Relaxed surfaces of SrHf5N7 (Cmcm)

Miller indices refer to the conventional cell with roughly a = 3.2 Å, b = 10.7 Å, c = 19.7 Å. A slab's termination, or an adsorbate's site, needn't be the most stable one. Unless it was free, the lattice is the bulk crystal's, which may come from another functional.

A (130) slab (40 Hf, 56 N and 8 Sr atoms), relaxed in r2SCAN:
104
Lattice="7.1665 0 0 0 19.6314 0 0 0 25.6552" pbc="T T F"
Sr 6.088 14.724 7.603
N 1.488 14.724 7.769
N 4.129 12.956 8.114
N 4.129 16.491 8.114
Hf 2.067 12.896 8.368
Hf 2.067 16.551 8.368
N 0.006 11.806 8.719
N 0.006 17.641 8.719
Hf 4.975 11.353 8.915
Hf 4.975 18.094 8.915
N 2.922 10.465 9.18
N 2.922 18.982 9.18
Hf 0.749 9.911 9.427
Hf 0.749 19.536 9.427
N 5.802 0.622 9.555
N 5.802 9.194 9.555
Hf 3.663 1.325 9.879
N 1.492 1.897 9.943
N 1.492 7.919 9.943
Hf 3.663 8.49 9.879
Sr 4.061 14.724 10.141
N 6.51 14.724 10.123
Hf 6.624 2.92 10.268
N 0.05 4.908 10.349
Sr 2.628 4.908 10.293
Hf 6.624 6.896 10.268
N 4.514 3.136 10.394
N 4.514 6.68 10.394
N 2.029 13.11 10.451
N 2.029 16.337 10.451
Hf 7.083 12.91 10.677
Hf 7.083 16.537 10.677
N 5.04 11.846 10.997
N 5.04 17.601 10.997
Hf 2.822 11.398 11.197
Hf 2.822 18.049 11.197
N 0.772 10.489 11.435
N 0.772 18.958 11.435
Hf 5.821 9.867 11.68
Hf 5.821 19.58 11.68
N 3.675 0.627 11.849
N 3.675 9.189 11.849
Hf 1.582 1.545 12.156
N 6.573 2.103 12.232
N 6.573 7.712 12.232
Hf 1.582 8.271 12.156
Hf 4.502 3.079 12.533
Hf 4.502 6.737 12.533
N 4.389 14.724 12.645
Sr 1.894 14.724 12.678
N 2.407 3.258 12.807
N 2.407 6.558 12.807
N 7.078 13.073 12.848
N 7.078 16.374 12.848
Sr 0.425 4.908 12.978
N 5.096 4.908 13.01
Hf 4.983 12.895 13.122
Hf 4.983 16.553 13.122
N 2.912 11.919 13.423
N 2.912 17.528 13.423
Hf 0.737 11.361 13.499
Hf 0.737 18.086 13.499
N 5.81 10.443 13.806
N 5.81 19.004 13.806
Hf 3.664 0.051 13.975
Hf 3.664 9.764 13.975
N 1.546 0.673 14.22
N 1.546 9.142 14.22
Hf 6.664 1.582 14.458
Hf 6.664 8.234 14.458
N 4.445 2.031 14.659
N 4.445 7.785 14.659
Hf 2.402 3.094 14.978
Hf 2.402 6.721 14.978
N 0.29 3.295 15.204
N 0.29 6.521 15.204
N 4.971 12.951 15.261
N 2.268 14.724 15.306
N 4.971 16.496 15.261
Hf 2.862 12.735 15.388
Sr 6.857 14.724 15.362
Hf 2.862 16.712 15.388
N 2.975 4.908 15.533
Sr 5.424 4.908 15.514
N 0.826 11.713 15.712
N 0.826 17.734 15.712
Hf 5.822 11.141 15.776
Hf 5.822 18.306 15.776
N 3.683 10.438 16.1
N 3.683 19.009 16.1
Hf 1.569 0.095 16.228
Hf 1.569 9.721 16.228
N 6.563 0.649 16.475
N 6.563 9.166 16.475
Hf 4.51 1.538 16.74
Hf 4.51 8.278 16.74
N 2.313 1.99 16.936
N 2.313 7.825 16.936
Hf 0.252 3.08 17.287
Hf 0.252 6.736 17.287
N 5.356 3.14 17.541
N 5.356 6.675 17.541
N 0.83 4.908 17.886
Sr 3.398 4.908 18.052

A (130) slab with CO added as an adsorbate (1 C, 40 Hf, 56 N, 1 O and 8 Sr atoms), relaxed in r2SCAN with the first 70 atoms held:
106
Lattice="7.1665 0 0 0 19.6314 0 0 0 25.6552" pbc="T T F"
Sr 6.088 14.724 6.353
N 1.488 14.724 6.519
N 4.129 12.956 6.864
N 4.129 16.491 6.864
Hf 2.067 12.896 7.118
Hf 2.067 16.551 7.118
N 0.006 11.806 7.469
N 0.006 17.641 7.469
Hf 4.975 11.353 7.665
Hf 4.975 18.094 7.665
N 2.922 10.465 7.93
N 2.922 18.982 7.93
Hf 0.749 9.911 8.177
Hf 0.749 19.536 8.177
N 5.802 0.622 8.305
N 5.802 9.194 8.305
Hf 3.663 1.325 8.629
Hf 3.663 8.49 8.629
N 1.492 1.897 8.693
N 1.492 7.919 8.693
Sr 4.061 14.724 8.891
N 6.51 14.724 8.873
Hf 6.624 2.92 9.018
Sr 2.628 4.908 9.043
Hf 6.624 6.896 9.018
N 4.514 3.136 9.144
N 0.05 4.908 9.099
N 4.514 6.68 9.144
N 2.029 13.11 9.201
N 2.029 16.337 9.201
Hf 7.083 12.91 9.427
Hf 7.083 16.537 9.427
N 5.04 11.846 9.747
N 5.04 17.601 9.747
Hf 2.822 11.398 9.947
Hf 2.822 18.049 9.947
N 0.772 10.489 10.185
N 0.772 18.958 10.185
Hf 5.821 9.867 10.43
Hf 5.821 19.58 10.43
N 3.675 0.627 10.599
N 3.675 9.189 10.599
Hf 1.582 1.545 10.906
Hf 1.582 8.271 10.906
N 6.573 2.103 10.982
N 6.573 7.712 10.982
Hf 4.502 3.079 11.283
Hf 4.502 6.737 11.283
Sr 1.894 14.724 11.428
N 4.389 14.724 11.395
N 2.407 3.258 11.557
N 2.407 6.558 11.557
N 7.078 13.073 11.598
N 7.078 16.374 11.598
Sr 0.425 4.908 11.728
N 5.096 4.908 11.76
Hf 4.983 12.895 11.872
Hf 4.983 16.553 11.872
Hf 0.737 11.361 12.249
N 2.912 11.919 12.173
N 2.912 17.528 12.173
Hf 0.737 18.086 12.249
N 5.81 10.443 12.556
N 5.81 19.004 12.556
Hf 3.664 0.051 12.725
Hf 3.664 9.764 12.725
N 1.546 0.673 12.97
N 1.546 9.142 12.97
Hf 6.664 1.582 13.208
Hf 6.664 8.234 13.208
N 4.443 2.031 13.42
N 4.443 7.784 13.418
Hf 2.409 3.094 13.727
Hf 2.408 6.719 13.726
N 0.293 3.293 13.96
N 0.292 6.521 13.958
N 5 12.93 14.008
N 2.234 14.707 13.951
N 4.991 16.513 14.006
Sr 6.795 14.72 14.145
N 2.975 4.907 14.286
Sr 5.424 4.907 14.258
Hf 2.924 12.529 14.282
Hf 2.936 16.917 14.326
Hf 5.863 11.139 14.522
N 0.823 11.674 14.47
N 0.82 17.779 14.454
Hf 5.868 18.305 14.518
N 3.65 10.478 14.849
N 3.639 18.954 14.842
Hf 1.536 0.137 14.989
Hf 1.541 9.676 14.991
N 6.547 0.651 15.24
N 6.555 9.157 15.24
C 2.588 14.539 15.223
Hf 4.52 1.549 15.498
Hf 4.518 8.268 15.497
N 2.314 1.996 15.698
N 2.316 7.816 15.697
Hf 0.255 3.09 16.041
Hf 0.252 6.728 16.04
O 2.711 15.606 15.996
N 5.354 3.15 16.286
N 5.354 6.666 16.288
N 0.834 4.909 16.648
Sr 3.4 4.911 16.81

A (130) slab with CO added as an adsorbate (1 C, 40 Hf, 56 N, 1 O and 8 Sr atoms), relaxed in r2SCAN with the first 70 atoms held:
106
Lattice="7.1665 0 0 0 19.6314 0 0 0 25.6552" pbc="T T F"
Sr 6.088 14.724 6.353
N 1.488 14.724 6.519
N 4.129 12.956 6.864
N 4.129 16.491 6.864
Hf 2.067 12.896 7.118
Hf 2.067 16.551 7.118
N 0.006 11.806 7.469
N 0.006 17.641 7.469
Hf 4.975 11.353 7.665
Hf 4.975 18.094 7.665
N 2.922 10.465 7.93
N 2.922 18.982 7.93
Hf 0.749 9.911 8.177
Hf 0.749 19.536 8.177
N 5.802 0.622 8.305
N 5.802 9.194 8.305
Hf 3.663 1.325 8.629
Hf 3.663 8.49 8.629
N 1.492 1.897 8.693
N 1.492 7.919 8.693
Sr 4.061 14.724 8.891
N 6.51 14.724 8.873
Hf 6.624 2.92 9.018
Sr 2.628 4.908 9.043
Hf 6.624 6.896 9.018
N 4.514 3.136 9.144
N 0.05 4.908 9.099
N 4.514 6.68 9.144
N 2.029 13.11 9.201
N 2.029 16.337 9.201
Hf 7.083 12.91 9.427
Hf 7.083 16.537 9.427
N 5.04 11.846 9.747
N 5.04 17.601 9.747
Hf 2.822 11.398 9.947
Hf 2.822 18.049 9.947
N 0.772 10.489 10.185
N 0.772 18.958 10.185
Hf 5.821 9.867 10.43
Hf 5.821 19.58 10.43
N 3.675 0.627 10.599
N 3.675 9.189 10.599
Hf 1.582 1.545 10.906
Hf 1.582 8.271 10.906
N 6.573 2.103 10.982
N 6.573 7.712 10.982
Hf 4.502 3.079 11.283
Hf 4.502 6.737 11.283
Sr 1.894 14.724 11.428
N 4.389 14.724 11.395
N 2.407 3.258 11.557
N 2.407 6.558 11.557
N 7.078 13.073 11.598
N 7.078 16.374 11.598
Sr 0.425 4.908 11.728
N 5.096 4.908 11.76
Hf 4.983 12.895 11.872
Hf 4.983 16.553 11.872
Hf 0.737 11.361 12.249
N 2.912 11.919 12.173
N 2.912 17.528 12.173
Hf 0.737 18.086 12.249
N 5.81 10.443 12.556
N 5.81 19.004 12.556
Hf 3.664 0.051 12.725
Hf 3.664 9.764 12.725
N 1.546 0.673 12.97
N 1.546 9.142 12.97
Hf 6.664 1.582 13.208
Hf 6.664 8.234 13.208
N 4.443 2.026 13.415
N 4.441 7.803 13.407
Hf 2.418 3.103 13.744
Hf 2.365 6.713 13.764
N 0.281 3.284 13.981
N 0.278 6.542 13.967
N 4.979 12.944 14.014
N 4.978 16.501 14.014
Hf 2.865 12.738 14.135
N 2.273 14.725 14.052
Sr 6.863 14.717 14.117
Hf 2.864 16.705 14.136
N 2.958 4.902 14.343
Sr 5.428 4.936 14.308
Hf 5.823 11.141 14.527
N 0.822 11.728 14.455
N 0.831 17.726 14.459
Hf 5.824 18.304 14.526
N 3.694 10.45 14.855
N 3.702 19.012 14.857
Hf 1.582 0.074 14.973
Hf 1.586 9.75 14.972
N 6.594 0.675 15.244
N 6.588 9.128 15.27
Hf 4.49 1.516 15.493
Hf 4.447 8.302 15.486
N 2.322 7.883 15.635
N 2.317 1.957 15.673
Hf 0.216 2.934 15.999
Hf 0.132 6.98 16.097
N 5.37 3.097 16.316
N 5.3 6.701 16.293
N 0.757 4.843 16.673
Sr 3.524 4.883 16.99
C 1.011 5.7 17.682
O 1.796 5.418 18.646
